Relaxed structures: Pnma HfSi(110) on P-4m2 InGaP2(001) [zincblende (100)]

3 cells of HfSi(110) on 8 of InGaP2(001), with [1-10] along [010]; the film is strained by +1.9% and +1.8% in the plane and −0.7% along its normal. The learned potential PET-MAD placed the film on the substrate, for up to three pairs of terminations. DFT then relaxed up to 6 Å on each side of the interface, with the rest of the substrate held and the rest of the film rigid, and the same atoms of each slab alone.

The interface (32 Ga, 42 Hf, 32 In, 64 P and 42 Si atoms), relaxed in r2SCAN+rVV10:
212
Lattice="0 7.9693 0 -15.9386 0 0 0 0 46.08" pbc="T T F"
Ga -13.945 1.992 6.813
Ga -5.976 1.992 6.813
Ga -9.961 5.976 6.813
Ga -1.991 5.976 6.813
P -9.963 0.193 6.899
P -1.993 0.193 6.899
P -9.96 3.791 6.899
P -1.99 3.791 6.899
P -13.947 4.178 6.899
P -5.978 4.178 6.899
P -13.944 7.776 6.899
P -5.975 7.776 6.899
In -11.955 3.983 8.537
In -7.97 3.982 8.539
In -3.985 3.983 8.537
In -0.001 3.982 8.539
In -11.955 7.967 8.539
In -7.97 7.968 8.537
In -3.985 7.967 8.539
In -0.001 7.968 8.537
P -11.951 1.99 10.098
P -7.972 1.989 10.098
P -3.982 1.99 10.098
P -0.002 1.989 10.098
P -15.936 5.975 10.098
P -11.956 5.973 10.098
P -7.967 5.975 10.098
P -3.987 5.973 10.098
Ga -13.946 1.992 11.395
Ga -9.962 1.992 11.395
Ga -5.977 1.992 11.395
Ga -1.992 1.992 11.395
Ga -13.946 5.977 11.395
Ga -9.962 5.977 11.395
Ga -5.977 5.977 11.395
Ga -1.992 5.977 11.395
P -13.946 0 12.701
P -9.962 0 12.701
P -5.977 0 12.701
P -1.992 0 12.701
P -13.946 3.985 12.701
P -9.962 3.985 12.701
P -5.977 3.985 12.701
P -1.992 3.985 12.701
In -11.954 0 14.25
In -7.969 0 14.25
In -3.985 0 14.25
In 0 0 14.25
In -11.954 3.985 14.25
In -7.969 3.985 14.25
In -3.985 3.985 14.25
In 0 3.985 14.25
P -11.954 1.992 15.798
P -7.969 1.992 15.798
P -3.985 1.992 15.798
P 0 1.992 15.798
P -11.954 5.977 15.798
P -7.969 5.977 15.798
P -3.985 5.977 15.798
P 0 5.977 15.798
Ga -13.946 1.992 17.104
Ga -9.962 1.992 17.104
Ga -5.977 1.992 17.104
Ga -1.992 1.992 17.104
Ga -13.946 5.977 17.104
Ga -9.962 5.977 17.104
Ga -5.977 5.977 17.104
Ga -1.992 5.977 17.104
P -13.946 0 18.411
P -9.962 0 18.411
P -5.977 0 18.411
P -1.992 0 18.411
P -13.946 3.985 18.411
P -9.962 3.985 18.411
P -5.977 3.985 18.411
P -1.992 3.985 18.411
In -11.954 0 19.959
In -7.969 0 19.959
In -3.985 0 19.959
In 0 0 19.959
In -11.954 3.985 19.959
In -7.969 3.985 19.959
In -3.985 3.985 19.959
In 0 3.985 19.959
P -11.954 1.992 21.507
P -7.969 1.992 21.507
P -3.985 1.992 21.507
P 0 1.992 21.507
P -11.954 5.977 21.507
P -7.969 5.977 21.507
P -3.985 5.977 21.507
P 0 5.977 21.507
Ga -13.946 1.992 22.813
Ga -9.962 1.992 22.813
Ga -5.977 1.992 22.813
Ga -1.992 1.992 22.813
Ga -13.946 5.977 22.813
Ga -9.962 5.977 22.813
Ga -5.977 5.977 22.813
Ga -1.992 5.977 22.813
P -13.911 0.006 24.082
P -5.894 0.009 24.114
P -13.994 3.965 24.086
P -6.035 3.954 24.142
P -9.89 7.947 24.098
P -2.003 0.054 24.194
P -10.017 3.986 24.155
P -2.011 4.006 24.156
In -11.887 7.827 25.608
In -15.872 0.154 25.681
In -12.058 3.971 25.709
In -4.039 4.136 25.707
In -15.903 4.214 25.739
In -7.891 7.908 25.653
In -3.983 0.281 25.815
In -8.036 4.007 25.773
P -12.122 1.809 27.128
P -7.509 1.842 27.285
Ga -4.774 6.101 27.285
Ga -12.567 5.859 27.357
P -15.143 6.319 27.387
P -7.331 5.892 27.531
P -10.147 6.374 27.491
P -2.042 6.106 27.619
P -15.353 2.028 27.66
P -3.376 2.561 27.702
Ga -9.758 2.779 27.819
Ga -1.365 3.78 28.154
Hf -13.807 0.231 28.748
Hf -8.607 0.047 28.83
Hf -3.37 0.166 28.758
Si -0.714 0.941 29.148
Si -6.004 0.993 29.084
Si -11.188 1.087 29.141
Si -8.738 5.246 29.332
Si -13.898 5.367 29.391
Si -3.443 5.451 29.38
Hf -0.543 6.256 29.778
Hf -11.233 6.331 29.875
Hf -5.977 6.319 29.856
Hf -4.531 3.105 30.177
Hf -15.236 3.191 30.292
Hf -9.9 3.162 30.512
Si -12.475 3.941 30.642
Si -7.157 3.923 30.662
Si -1.893 3.963 30.728
Si -15.136 0.578 31.038
Si -9.819 0.531 31.113
Si -4.561 0.552 31.066
Hf -12.548 1.359 31.486
Hf -7.256 1.352 31.503
Hf -1.956 1.372 31.504
Hf -13.868 6.295 31.943
Hf -8.54 6.25 31.931
Hf -3.236 6.289 31.945
Si -11.287 7.092 32.407
Si -5.969 7.085 32.406
Si -0.646 7.099 32.37
Si -13.92 3.662 32.647
Si -8.575 3.667 32.714
Si -3.328 3.655 32.655
Hf -11.225 4.468 33.111
Hf -5.901 4.476 33.104
Hf -0.6 4.476 33.07
Hf -15.213 1.414 33.58
Hf -9.898 1.408 33.619
Hf -4.576 1.4 33.589
Si -12.477 2.233 34.025
Si -7.142 2.226 34.039
Si -1.844 2.239 34.032
Si -15.143 6.722 34.322
Si -9.831 6.722 34.322
Si -4.518 6.722 34.322
Hf -12.559 7.54 34.712
Hf -7.246 7.54 34.712
Hf -1.933 7.54 34.712
Hf -13.842 4.516 35.257
Hf -8.53 4.516 35.257
Hf -3.217 4.516 35.257
Si -11.25 5.323 35.669
Si -5.937 5.323 35.669
Si -0.624 5.323 35.669
Si -13.936 1.884 35.899
Si -8.623 1.884 35.899
Si -3.31 1.884 35.899
Hf -11.181 2.71 36.364
Hf -5.868 2.71 36.364
Hf -0.555 2.71 36.364
Hf -15.207 7.628 36.854
Hf -9.894 7.628 36.854
Hf -4.581 7.628 36.854
Si -12.498 0.469 37.232
Si -7.185 0.469 37.232
Si -1.872 0.469 37.232
Si -15.147 5.043 37.722
Si -9.835 5.043 37.722
Si -4.522 5.043 37.722
Hf -12.536 5.842 37.958
Hf -7.223 5.842 37.958
Hf -1.911 5.842 37.958
Hf -13.832 2.753 38.379
Hf -8.52 2.753 38.379
Hf -3.207 2.753 38.379
Si -11.273 3.604 39.016
Si -5.96 3.604 39.016
Si -0.647 3.604 39.016
Si -13.733 0.144 39.272
Si -8.42 0.144 39.272
Si -3.107 0.144 39.272
Hf -11.094 1.016 39.341
Hf -5.781 1.016 39.341
Hf -0.468 1.016 39.341

The strained slab of Pnma HfSi(110) alone (42 Hf and 42 Si atoms), relaxed in r2SCAN+rVV10:
84
Lattice="0 7.9693 0 -15.9386 0 0 0 0 24" pbc="T T F"
Hf -13.829 0.079 6.817
Hf -8.517 0.079 6.817
Hf -3.204 0.079 6.817
Si -11.137 0.956 6.876
Si -5.825 0.956 6.876
Si -0.512 0.956 6.876
Si -14.008 5.475 7.126
Si -8.695 5.475 7.126
Si -3.383 5.475 7.126
Hf -11.231 6.326 7.766
Hf -5.918 6.326 7.766
Hf -0.606 6.326 7.766
Hf -15.259 3.208 8.195
Hf -9.946 3.208 8.195
Hf -4.633 3.208 8.195
Si -12.551 4.021 8.42
Si -7.238 4.021 8.421
Si -1.925 4.021 8.421
Si -15.212 0.62 8.928
Si -9.9 0.62 8.928
Si -4.587 0.62 8.928
Hf -12.608 1.443 9.284
Hf -7.295 1.443 9.284
Hf -1.982 1.443 9.284
Hf -13.908 6.338 9.801
Hf -8.595 6.338 9.801
Hf -3.282 6.338 9.801
Si -11.327 7.165 10.253
Si -6.014 7.165 10.253
Si -0.701 7.165 10.253
Si -13.961 3.726 10.496
Si -8.648 3.726 10.496
Si -3.335 3.726 10.496
Hf -11.257 4.536 10.92
Hf -5.944 4.536 10.92
Hf -0.631 4.536 10.92
Hf -15.251 1.481 11.433
Hf -9.938 1.481 11.432
Hf -4.625 1.481 11.432
Si -12.512 2.304 11.846
Si -7.199 2.304 11.846
Si -1.887 2.304 11.846
Si -15.192 6.801 12.153
Si -9.879 6.801 12.153
Si -4.566 6.801 12.153
Hf -12.608 7.619 12.543
Hf -7.295 7.619 12.543
Hf -1.982 7.619 12.543
Hf -13.891 4.595 13.088
Hf -8.578 4.595 13.088
Hf -3.265 4.595 13.088
Si -11.298 5.402 13.499
Si -5.986 5.402 13.499
Si -0.673 5.402 13.499
Si -13.984 1.963 13.73
Si -8.672 1.963 13.73
Si -3.359 1.963 13.73
Hf -11.23 2.789 14.195
Hf -5.917 2.789 14.195
Hf -0.604 2.789 14.195
Hf -15.255 7.707 14.685
Hf -9.943 7.707 14.685
Hf -4.63 7.707 14.685
Si -12.546 0.548 15.063
Si -7.233 0.548 15.063
Si -1.921 0.548 15.063
Si -15.196 5.122 15.553
Si -9.883 5.122 15.553
Si -4.57 5.122 15.553
Hf -12.585 5.921 15.789
Hf -7.272 5.921 15.789
Hf -1.959 5.921 15.789
Hf -13.881 2.833 16.21
Hf -8.568 2.833 16.21
Hf -3.255 2.833 16.21
Si -11.322 3.683 16.847
Si -6.009 3.683 16.847
Si -0.696 3.683 16.847
Si -13.781 0.223 17.103
Si -8.469 0.223 17.103
Si -3.156 0.223 17.103
Hf -11.143 1.095 17.172
Hf -5.83 1.095 17.172
Hf -0.517 1.095 17.172

The interface (32 Ga, 42 Hf, 32 In, 64 P and 42 Si atoms), relaxed in r2SCAN+rVV10:
212
Lattice="0 7.9693 0 -15.9386 0 0 0 0 48" pbc="T T F"
Ga -13.945 1.992 7.421
Ga -5.976 1.992 7.421
Ga -9.961 5.976 7.421
Ga -1.991 5.976 7.421
P -9.963 0.193 7.507
P -1.993 0.193 7.507
P -9.96 3.791 7.507
P -1.99 3.791 7.507
P -13.947 4.178 7.507
P -5.978 4.178 7.507
P -13.944 7.776 7.507
P -5.975 7.776 7.507
In -11.955 3.983 9.146
In -7.97 3.982 9.148
In -3.985 3.983 9.146
In -0.001 3.982 9.148
In -11.955 7.967 9.148
In -7.97 7.968 9.146
In -3.985 7.967 9.148
In -0.001 7.968 9.146
P -11.951 1.99 10.706
P -7.972 1.989 10.706
P -3.982 1.99 10.706
P -0.002 1.989 10.706
P -15.936 5.975 10.706
P -11.956 5.973 10.706
P -7.967 5.975 10.706
P -3.987 5.973 10.706
Ga -13.946 1.992 12.003
Ga -9.962 1.992 12.003
Ga -5.977 1.992 12.003
Ga -1.992 1.992 12.003
Ga -13.946 5.977 12.003
Ga -9.962 5.977 12.003
Ga -5.977 5.977 12.003
Ga -1.992 5.977 12.003
P -13.946 0 13.31
P -9.962 0 13.31
P -5.977 0 13.31
P -1.992 0 13.31
P -13.946 3.985 13.31
P -9.962 3.985 13.31
P -5.977 3.985 13.31
P -1.992 3.985 13.31
In -11.954 0 14.858
In -7.969 0 14.858
In -3.985 0 14.858
In 0 0 14.858
In -11.954 3.985 14.858
In -7.969 3.985 14.858
In -3.985 3.985 14.858
In 0 3.985 14.858
P -11.954 1.992 16.406
P -7.969 1.992 16.406
P -3.985 1.992 16.406
P 0 1.992 16.406
P -11.954 5.977 16.406
P -7.969 5.977 16.406
P -3.985 5.977 16.406
P 0 5.977 16.406
Ga -13.946 1.992 17.712
Ga -9.962 1.992 17.712
Ga -5.977 1.992 17.712
Ga -1.992 1.992 17.712
Ga -13.946 5.977 17.712
Ga -9.962 5.977 17.712
Ga -5.977 5.977 17.712
Ga -1.992 5.977 17.712
P -13.946 0 19.019
P -9.962 0 19.019
P -5.977 0 19.019
P -1.992 0 19.019
P -13.946 3.985 19.019
P -9.962 3.985 19.019
P -5.977 3.985 19.019
P -1.992 3.985 19.019
In -11.954 0 20.567
In -7.969 0 20.567
In -3.985 0 20.567
In 0 0 20.567
In -11.954 3.985 20.567
In -7.969 3.985 20.567
In -3.985 3.985 20.567
In 0 3.985 20.567
P -11.954 1.992 22.115
P -7.969 1.992 22.115
P -3.985 1.992 22.115
P 0 1.992 22.115
P -11.954 5.977 22.115
P -7.969 5.977 22.115
P -3.985 5.977 22.115
P 0 5.977 22.115
Ga -13.946 1.992 23.422
Ga -9.962 1.992 23.422
Ga -5.977 1.992 23.422
Ga -1.992 1.992 23.422
Ga -13.946 5.977 23.422
Ga -9.962 5.977 23.422
Ga -5.977 5.977 23.422
Ga -1.992 5.977 23.422
P -1.947 3.94 24.746
P -13.866 4.015 24.708
P -5.951 4.005 24.744
P -13.953 7.956 24.679
P -5.959 7.953 24.684
P -2.038 7.968 24.73
P -9.953 0.004 24.772
P -10.012 4.032 24.763
In -7.991 4.255 26.241
In -0.013 7.858 26.203
In -12.005 0.033 26.278
In -7.898 0.082 26.293
In -15.826 3.885 26.251
In -3.938 3.855 26.306
In -4.019 7.715 26.303
In -11.974 4.181 26.409
P -4.477 1.781 27.739
P -12.045 2.073 27.747
P -15.527 1.805 27.788
P -7.76 2.222 27.775
P -0.413 5.911 27.808
P -7.694 6.133 27.976
P -12.199 6.163 27.988
P -3.78 5.828 28.071
Ga -2.014 4.179 28.643
Ga -5.822 4.909 28.935
Ga -14.37 5.721 28.898
Si -13.859 1.312 29.328
Ga -9.17 3.706 29.33
Si -3.223 1.291 29.51
Si -8.645 1.167 29.58
Hf -6.05 2.096 29.837
Hf -0.717 2.078 30.021
Hf -11.322 2.031 30.101
Hf -2.052 6.888 30.239
Hf -12.631 6.98 30.497
Hf -7.372 6.972 30.464
Si -10.089 7.667 30.74
Si -15.39 7.755 30.704
Si -4.755 7.756 30.665
Si -12.675 4.296 31.015
Si -7.398 4.317 31.079
Si -2.064 4.359 31.117
Hf -10.026 5.122 31.593
Hf -15.289 5.175 31.612
Hf -4.7 5.179 31.574
Hf -14.02 2.113 31.981
Hf -8.701 2.099 32.109
Hf -3.384 2.144 32.077
Si -5.953 2.927 32.427
Si -11.299 2.957 32.541
Si -0.647 2.958 32.502
Si -13.964 7.474 32.732
Si -3.315 7.456 32.674
Si -8.65 7.441 32.758
Hf -11.354 0.302 33.199
Hf -6.037 0.307 33.162
Hf -0.74 0.311 33.173
Hf -12.678 5.21 33.642
Hf -7.343 5.202 33.643
Hf -2.031 5.223 33.676
Si -15.399 6.043 34.104
Si -10.085 6.028 34.114
Si -4.759 6.05 34.093
Si -12.758 2.575 34.399
Si -7.405 2.58 34.402
Si -2.11 2.591 34.401
Hf -15.319 3.404 34.81
Hf -9.995 3.407 34.82
Hf -4.7 3.414 34.787
Hf -14.001 0.325 35.319
Hf -8.688 0.325 35.319
Hf -3.375 0.325 35.319
Si -11.257 1.162 35.732
Si -5.944 1.162 35.732
Si -0.631 1.162 35.732
Si -13.902 5.671 36
Si -8.589 5.671 36
Si -3.276 5.671 36
Hf -11.336 6.511 36.454
Hf -6.023 6.511 36.454
Hf -0.71 6.511 36.454
Hf -12.625 3.446 36.947
Hf -7.312 3.446 36.947
Hf -1.999 3.446 36.947
Si -15.332 4.264 37.328
Si -10.019 4.264 37.328
Si -4.707 4.264 37.328
Si -12.707 0.798 37.631
Si -7.394 0.798 37.631
Si -2.081 0.798 37.631
Hf -15.277 1.636 38.07
Hf -9.964 1.636 38.07
Hf -4.651 1.636 38.07
Hf -14.018 6.577 38.491
Hf -8.705 6.577 38.491
Hf -3.392 6.577 38.491
Si -11.333 7.402 39.153
Si -6.021 7.402 39.153
Si -0.708 7.402 39.153
Si -13.973 4.057 39.437
Si -8.66 4.057 39.437
Si -3.347 4.057 39.437
Hf -11.358 4.727 39.54
Hf -6.045 4.727 39.54
Hf -0.732 4.727 39.54
Hf -12.623 1.818 40.027
Hf -7.31 1.818 40.027
Hf -1.997 1.818 40.027
Si -15.31 2.53 40.668
Si -9.997 2.53 40.668
Si -4.684 2.53 40.668

The strained slab of Pnma HfSi(110) alone (42 Hf and 42 Si atoms), relaxed in r2SCAN+rVV10:
84
Lattice="0 7.9693 0 -15.9386 0 0 0 0 25.6" pbc="T T F"
Si -14.029 1.317 7.19
Si -8.716 1.317 7.19
Si -3.403 1.317 7.19
Hf -11.401 2.027 7.815
Hf -6.088 2.027 7.815
Hf -0.775 2.027 7.815
Hf -12.681 7.096 8.297
Hf -7.368 7.096 8.297
Hf -2.055 7.096 8.297
Si -15.387 7.742 8.368
Si -10.074 7.742 8.368
Si -4.762 7.742 8.368
Si -12.704 4.42 8.682
Si -7.391 4.42 8.682
Si -2.078 4.42 8.682
Hf -15.334 5.249 9.345
Hf -10.021 5.249 9.345
Hf -4.708 5.249 9.345
Hf -14.041 2.197 9.767
Hf -8.728 2.197 9.766
Hf -3.415 2.197 9.766
Si -11.303 3.036 10.209
Si -5.99 3.036 10.209
Si -0.677 3.036 10.209
Si -13.996 7.541 10.507
Si -8.683 7.541 10.507
Si -3.37 7.541 10.507
Hf -11.382 0.39 10.909
Hf -6.069 0.39 10.909
Hf -0.756 0.39 10.909
Hf -12.682 5.283 11.376
Hf -7.369 5.283 11.376
Hf -2.056 5.283 11.376
Si -15.42 6.121 11.856
Si -10.107 6.121 11.856
Si -4.794 6.121 11.856
Si -12.754 2.663 12.122
Si -7.441 2.663 12.122
Si -2.128 2.663 12.122
Hf -15.336 3.489 12.531
Hf -10.023 3.489 12.531
Hf -4.71 3.489 12.531
Hf -14.013 0.405 13.058
Hf -8.7 0.405 13.058
Hf -3.388 0.405 13.058
Si -11.27 1.242 13.47
Si -5.957 1.242 13.47
Si -0.644 1.242 13.47
Si -13.915 5.751 13.739
Si -8.602 5.751 13.739
Si -3.289 5.751 13.739
Hf -11.349 6.591 14.193
Hf -6.036 6.591 14.193
Hf -0.723 6.591 14.193
Hf -12.637 3.525 14.686
Hf -7.325 3.525 14.686
Hf -2.012 3.525 14.686
Si -15.345 4.344 15.066
Si -10.032 4.344 15.066
Si -4.719 4.344 15.066
Si -12.72 0.878 15.37
Si -7.407 0.878 15.37
Si -2.094 0.878 15.37
Hf -15.29 1.716 15.809
Hf -9.977 1.716 15.809
Hf -4.664 1.716 15.809
Hf -14.03 6.657 16.229
Hf -8.718 6.657 16.229
Hf -3.405 6.657 16.229
Si -11.346 7.482 16.892
Si -6.034 7.482 16.892
Si -0.721 7.482 16.892
Si -13.986 4.137 17.175
Si -8.673 4.137 17.175
Si -3.36 4.137 17.175
Hf -11.371 4.807 17.278
Hf -6.058 4.807 17.278
Hf -0.745 4.807 17.278
Hf -12.636 1.898 17.765
Hf -7.323 1.898 17.765
Hf -2.01 1.898 17.765
Si -15.323 2.61 18.406
Si -10.01 2.61 18.406
Si -4.697 2.61 18.406

The interface (32 Ga, 42 Hf, 32 In, 64 P and 42 Si atoms), relaxed in r2SCAN+rVV10:
212
Lattice="0 7.9693 0 -15.9386 0 0 0 0 48" pbc="T T F"
In -7.975 0.008 7.437
In -0.005 0.008 7.437
In -11.959 3.993 7.437
In -3.99 3.993 7.437
P -11.957 1.636 7.774
P -3.988 1.636 7.774
P -7.972 2.363 7.774
P -0.003 2.363 7.774
P -7.972 5.621 7.774
P -0.003 5.621 7.774
P -11.957 6.348 7.774
P -3.988 6.348 7.774
Ga -13.951 1.993 9.165
Ga -9.967 1.993 9.165
Ga -5.981 1.993 9.165
Ga -1.998 1.993 9.165
Ga -13.952 5.978 9.165
Ga -9.966 5.978 9.165
Ga -5.983 5.978 9.165
Ga -1.997 5.978 9.165
P -13.96 0 10.497
P -9.947 0 10.498
P -5.991 0 10.497
P -1.978 0 10.498
P -13.932 3.985 10.498
P -9.975 3.985 10.497
P -5.963 3.985 10.498
P -2.006 3.985 10.497
In -11.954 0 12.044
In -7.969 0 12.044
In -3.985 0 12.044
In 0 0 12.044
In -11.954 3.985 12.044
In -7.969 3.985 12.044
In -3.985 3.985 12.044
In 0 3.985 12.044
P -11.954 1.992 13.592
P -7.969 1.992 13.592
P -3.985 1.992 13.592
P 0 1.992 13.592
P -11.954 5.977 13.592
P -7.969 5.977 13.592
P -3.985 5.977 13.592
P 0 5.977 13.592
Ga -13.946 1.992 14.899
Ga -9.962 1.992 14.899
Ga -5.977 1.992 14.899
Ga -1.992 1.992 14.899
Ga -13.946 5.977 14.899
Ga -9.962 5.977 14.899
Ga -5.977 5.977 14.899
Ga -1.992 5.977 14.899
P -13.946 0 16.205
P -9.962 0 16.205
P -5.977 0 16.205
P -1.992 0 16.205
P -13.946 3.985 16.205
P -9.962 3.985 16.205
P -5.977 3.985 16.205
P -1.992 3.985 16.205
In -11.954 0 17.753
In -7.969 0 17.753
In -3.985 0 17.753
In 0 0 17.753
In -11.954 3.985 17.753
In -7.969 3.985 17.753
In -3.985 3.985 17.753
In 0 3.985 17.753
P -11.954 1.992 19.302
P -7.969 1.992 19.302
P -3.985 1.992 19.302
P 0 1.992 19.302
P -11.954 5.977 19.302
P -7.969 5.977 19.302
P -3.985 5.977 19.302
P 0 5.977 19.302
Ga -13.946 1.992 20.608
Ga -9.962 1.992 20.608
Ga -5.977 1.992 20.608
Ga -1.992 1.992 20.608
Ga -13.946 5.977 20.608
Ga -9.962 5.977 20.608
Ga -5.977 5.977 20.608
Ga -1.992 5.977 20.608
P -13.946 0 21.915
P -9.962 0 21.915
P -5.977 0 21.915
P -1.992 0 21.915
P -13.946 3.985 21.915
P -9.962 3.985 21.915
P -5.977 3.985 21.915
P -1.992 3.985 21.915
In -11.954 0 23.463
In -7.969 0 23.463
In -3.985 0 23.463
In 0 0 23.463
In -11.954 3.985 23.463
In -7.969 3.985 23.463
In -3.985 3.985 23.463
In 0 3.985 23.463
P -11.931 1.975 24.982
P -7.955 2.014 25.023
P -3.963 1.987 24.987
P -7.942 5.922 24.998
P -12.007 5.972 25.019
P -3.963 6.005 24.977
P -15.912 2.006 25.062
P -0.031 6.008 25.065
Ga -9.974 5.901 26.239
Ga -9.96 1.936 26.308
Ga -5.938 1.976 26.298
Ga -13.869 2.064 26.346
Ga -2.004 2.068 26.346
Ga -5.916 5.952 26.281
Ga -13.983 6.051 26.407
Ga -2.051 6.074 26.369
P -6.287 0.032 27.605
P -9.825 7.889 27.623
P -10.303 3.866 27.661
P -5.601 3.889 27.689
P -13.671 4.045 27.68
P -2.064 4.073 27.65
P -2.182 0.145 27.767
P -13.854 0.151 27.779
In -8.052 6.151 28.494
In -11.783 6.843 28.82
In -4.391 7.016 28.907
In -0.052 7.008 28.857
Si -3.847 3.292 29.268
Si -9.116 3.272 29.485
Si -14.588 3.312 29.563
Hf -11.93 3.993 29.788
Hf -6.559 4.094 30.019
Hf -1.278 4.09 30.029
Hf -7.905 0.927 30.234
Hf -13.332 1.001 30.424
Hf -2.608 1.016 30.406
Si -10.665 1.709 30.595
Si -5.328 1.749 30.666
Si -0.06 1.735 30.704
Si -13.385 6.292 31.034
Si -2.618 6.32 31.072
Si -7.982 6.366 31.136
Hf -10.594 7.174 31.616
Hf -15.912 7.152 31.692
Hf -5.265 7.16 31.658
Hf -3.963 4.098 31.964
Hf -14.597 4.11 32.087
Hf -9.291 4.135 32.061
Si -11.865 4.925 32.384
Si -6.54 4.942 32.506
Si -1.229 4.939 32.519
Si -14.536 1.477 32.737
Si -9.209 1.479 32.655
Si -3.914 1.494 32.706
Hf -11.924 2.301 33.139
Hf -6.627 2.295 33.158
Hf -1.312 2.284 33.167
Hf -13.228 7.196 33.643
Hf -7.921 7.224 33.676
Hf -2.622 7.207 33.655
Si -10.65 0.083 34.1
Si -5.345 0.075 34.116
Si -0.033 0.072 34.139
Si -13.293 4.572 34.383
Si -8.008 4.582 34.392
Si -2.709 4.565 34.383
Hf -15.885 5.397 34.819
Hf -10.594 5.409 34.774
Hf -5.268 5.397 34.811
Hf -14.577 2.32 35.314
Hf -9.264 2.32 35.314
Hf -3.951 2.32 35.314
Si -11.834 3.157 35.727
Si -6.521 3.157 35.727
Si -1.208 3.157 35.727
Si -14.479 7.665 35.995
Si -9.166 7.665 35.995
Si -3.853 7.665 35.995
Hf -11.913 0.536 36.449
Hf -6.6 0.536 36.449
Hf -1.287 0.536 36.449
Hf -13.201 5.44 36.942
Hf -7.888 5.44 36.942
Hf -2.576 5.44 36.942
Si -15.909 6.259 37.322
Si -10.596 6.259 37.322
Si -5.283 6.259 37.322
Si -13.284 2.793 37.626
Si -7.971 2.793 37.626
Si -2.658 2.793 37.626
Hf -15.854 3.631 38.065
Hf -10.541 3.631 38.065
Hf -5.228 3.631 38.065
Hf -14.594 0.603 38.486
Hf -9.281 0.603 38.486
Hf -3.969 0.603 38.486
Si -11.91 1.427 39.148
Si -6.597 1.427 39.148
Si -1.284 1.427 39.148
Si -14.55 6.052 39.431
Si -9.237 6.052 39.431
Si -3.924 6.052 39.431
Hf -11.935 6.722 39.535
Hf -6.622 6.722 39.535
Hf -1.309 6.722 39.535
Hf -13.2 3.813 40.022
Hf -7.887 3.813 40.022
Hf -2.574 3.813 40.022
Si -15.886 4.524 40.663
Si -10.574 4.524 40.663
Si -5.261 4.524 40.663
